Relaxed point defects in CdGeP2 (I-42d)

Each is one defect in a periodic cell, named by the atoms that it adds and removes. Nearby atoms may have rearranged, and its site needn't be the most stable one. Unless it was free, the lattice is the bulk crystal's, which may come from another functional.

Ge in place of one Cd atom (Cd11Ge13P24, charge +2), relaxed in r2SCAN:
48
Lattice="2.8807 -8.6422 -5.4123 2.8807 8.6422 -5.4123 8.6422 -2.8807 5.4123" pbc="T T T"
Cd 5.794 -2.878 -8.101
Ge 8.606 -0.069 -8.101
Cd 5.716 2.902 -8.113
P 4.308 -4.513 -6.788
P 7.191 -1.28 -6.706
P 4.339 1.258 -6.749
Ge 5.727 -5.785 -5.473
Cd 8.606 -2.958 -5.363
Ge 5.747 -0.003 -5.391
Ge 11.505 -0.026 -5.362
Cd 2.902 2.899 -5.419
Ge 5.747 5.795 -5.355
P 4.389 -7.283 -4.113
P 12.887 -4.242 -4.113
P 10.245 -1.463 -4.054
P 4.483 -1.449 -4.057
P 7.011 1.446 -4.068
P 6.929 -4.397 -4.021
P 4.507 4.329 -4.046
Cd 8.642 -5.768 -2.711
Ge 5.728 -2.88 -2.708
Ge 11.555 -2.825 -2.714
Cd 2.896 0.033 -2.72
Cd 8.615 -0.001 -2.714
Ge 5.769 2.876 -2.716
Cd 8.642 5.722 -2.712
P 7.216 -7.435 -1.381
P 4.256 -4.088 -1.358
P 10.117 -4.136 -1.407
P 7.195 -1.644 -1.367
P 10.096 1.62 -1.381
P 10.163 -9.986 -1.295
P 1.358 -1.519 -1.302
P 4.334 1.627 -1.35
P 7.201 4.12 -1.339
Ge 8.668 -2.878 -0.056
Ge 8.688 2.88 -0.051
Cd 5.742 -5.766 -0.029
Cd 11.519 -5.757 -0.016
Cd 5.811 0.027 0.005
Ge 11.52 5.76 -0.002
P 7.382 -4.301 1.289
P 9.922 -1.452 1.309
P 9.882 -7.167 1.355
P 4.158 -1.416 1.372
P 7.448 1.468 1.378
Ge 8.578 -5.725 2.676
Ge 8.704 -0.035 2.672

Ge in place of one Cd atom (Cd11Ge13P24, charge +1, atomic moments summing to 0.5 μB), relaxed in r2SCAN:
48
Lattice="2.8807 -8.6422 -5.4123 2.8807 8.6422 -5.4123 8.6422 -2.8807 5.4123" pbc="T T T"
Cd 5.799 -2.866 -8.13
Ge 8.593 -0.051 -8.131
Cd 5.721 2.873 -8.142
P 4.318 -4.502 -6.799
P 7.19 -1.265 -6.723
P 4.325 1.259 -6.744
Ge 5.716 -5.791 -5.465
Cd 8.626 -2.928 -5.386
Ge 5.746 -0.003 -5.392
Ge 11.46 0.052 -5.403
Cd 2.883 2.885 -5.389
Cd 8.632 2.877 -5.402
Ge 5.81 5.719 -5.388
P 4.388 -7.299 -4.141
P 6.953 -4.376 -4.062
P 12.873 -4.232 -4.11
P 4.49 -1.453 -4.051
P 10.25 -1.433 -4.066
P 7.008 1.436 -4.047
P 4.526 4.312 -4.048
Cd 8.637 -5.756 -2.718
Ge 5.75 -2.899 -2.714
Ge 11.547 -2.828 -2.726
Cd 2.879 0 -2.695
Cd 8.626 -0.004 -2.694
Ge 5.766 2.869 -2.7
Cd 8.665 5.764 -2.68
P 7.152 -7.377 -1.396
P 4.319 -4.163 -1.374
P 10.106 -4.123 -1.397
P 7.195 -1.654 -1.354
P 10.098 1.628 -1.358
P 10.082 -9.863 -1.283
P 1.457 -1.632 -1.276
P 4.324 1.62 -1.345
P 7.211 4.124 -1.347
Cd 11.521 -5.757 -0.019
Ge 8.657 -2.889 -0.023
Cd 5.789 0.008 0.012
Ge 8.685 2.898 -0.028
P 9.877 -7.169 1.35
P 7.394 -4.31 1.346
P 9.896 -1.454 1.354
P 4.153 -1.442 1.371
P 7.428 1.472 1.361
Ge 8.629 -5.739 2.711
Ge 8.657 -0.007 2.691
Ge 8.633 -2.894 5.288

P in place of one Ge atom (Cd24Ge23P49, charge +1), relaxed in r2SCAN:
96
Lattice="-8.6422 -8.6422 -5.4123 -8.6422 8.6422 5.4123 -5.7615 5.7615 -10.8246" pbc="T T T"
P -12.784 -1.431 -14.888
Cd -14.379 0.006 -13.503
P -18.713 1.638 -12.164
P -12.952 1.649 -12.163
P -13.029 -4.067 -12.098
P -14.4 -2.881 -10.827
Cd -17.272 0.008 -10.802
Cd -11.515 -0.003 -10.84
Ge -20.168 2.885 -10.813
Ge -14.394 2.905 -10.823
Ge -8.642 2.875 -10.832
Cd -17.305 5.759 -10.792
P -9.874 -4.323 -9.488
P -13.216 -1.514 -9.546
P -9.89 1.437 -9.469
P -15.643 1.458 -9.476
P -7.381 4.31 -9.474
P -13.148 4.35 -9.478
P -15.641 7.213 -9.488
P -18.957 4.324 -9.425
P -9.848 7.214 -9.434
Cd -11.515 -2.899 -8.142
Ge -14.434 -0.016 -8.139
Ge -8.64 -0.005 -8.124
Cd -17.279 2.896 -8.11
Cd -11.526 2.89 -8.135
Cd -5.777 2.878 -8.088
Ge -8.617 5.728 -8.103
Ge -20.185 5.808 -8.095
Ge -14.398 5.785 -8.121
Cd -17.267 8.654 -8.13
Cd -11.515 8.651 -8.108
P -10.073 -7.005 -6.771
P -15.845 -1.255 -6.764
P -10.09 -1.26 -6.788
P -12.953 1.217 -6.815
P -7.206 1.235 -6.754
P -15.828 4.525 -6.773
P -10.085 4.518 -6.762
P -18.71 7.019 -6.766
P -12.961 7.025 -6.763
P -15.831 10.279 -6.763
P -7.128 6.948 -6.689
Ge -11.497 -5.76 -5.404
Cd -14.399 -2.874 -5.395
Cd -8.652 -2.887 -5.41
Ge -17.286 0.005 -5.412
Ge -11.513 -0.003 -5.428
Ge -5.759 -0.014 -5.414
Cd -14.395 2.863 -5.444
Cd -8.642 2.889 -5.43
Cd -2.877 2.871 -5.391
Ge -17.268 5.765 -5.417
Ge -11.533 5.765 -5.417
Cd -14.393 8.657 -5.396
P -12.755 -1.433 -4.061
P -7.01 -1.445 -4.06
P -16.025 1.439 -4.069
P -10.267 1.441 -4.065
P -4.508 1.43 -4.063
P -12.77 4.306 -4.076
P -6.94 4.394 -4.133
P -16.03 7.203 -4.059
P -10.287 7.213 -4.074
P -10.265 -4.332 -4.025
P -12.773 10.106 -4.031
Ge -11.519 -2.872 -2.696
Ge -5.749 -2.875 -2.709
Cd -14.391 0.006 -2.704
Cd -8.635 0.002 -2.699
Cd -2.865 -0.006 -2.703
Ge -17.271 2.879 -2.713
Ge -11.519 2.878 -2.712
Ge -5.71 2.905 -2.721
Cd -14.394 5.756 -2.712
Cd -8.642 5.79 -2.733
Ge -11.522 8.652 -2.702
P -4.317 -1.623 -1.351
P -7.182 1.669 -1.384
P -15.846 4.135 -1.359
P -10.056 4.135 -1.392
P -12.954 7.392 -1.356
P -10.078 9.899 -1.361
P -10.091 -1.618 -1.339
P -12.956 1.638 -1.343
P -4.303 4.143 -1.34
Cd -5.74 0.033 0.002
Ge -14.404 2.891 -0.005
Ge -8.631 2.894 -0.013
Cd -11.506 5.752 -0.015
P -13.151 4.322 1.348
P -9.884 7.197 1.344
P -7.39 4.322 1.355
Ge -8.634 5.767 2.706
P -7.188 7.01 4.053
Cd -8.636 8.636 5.399
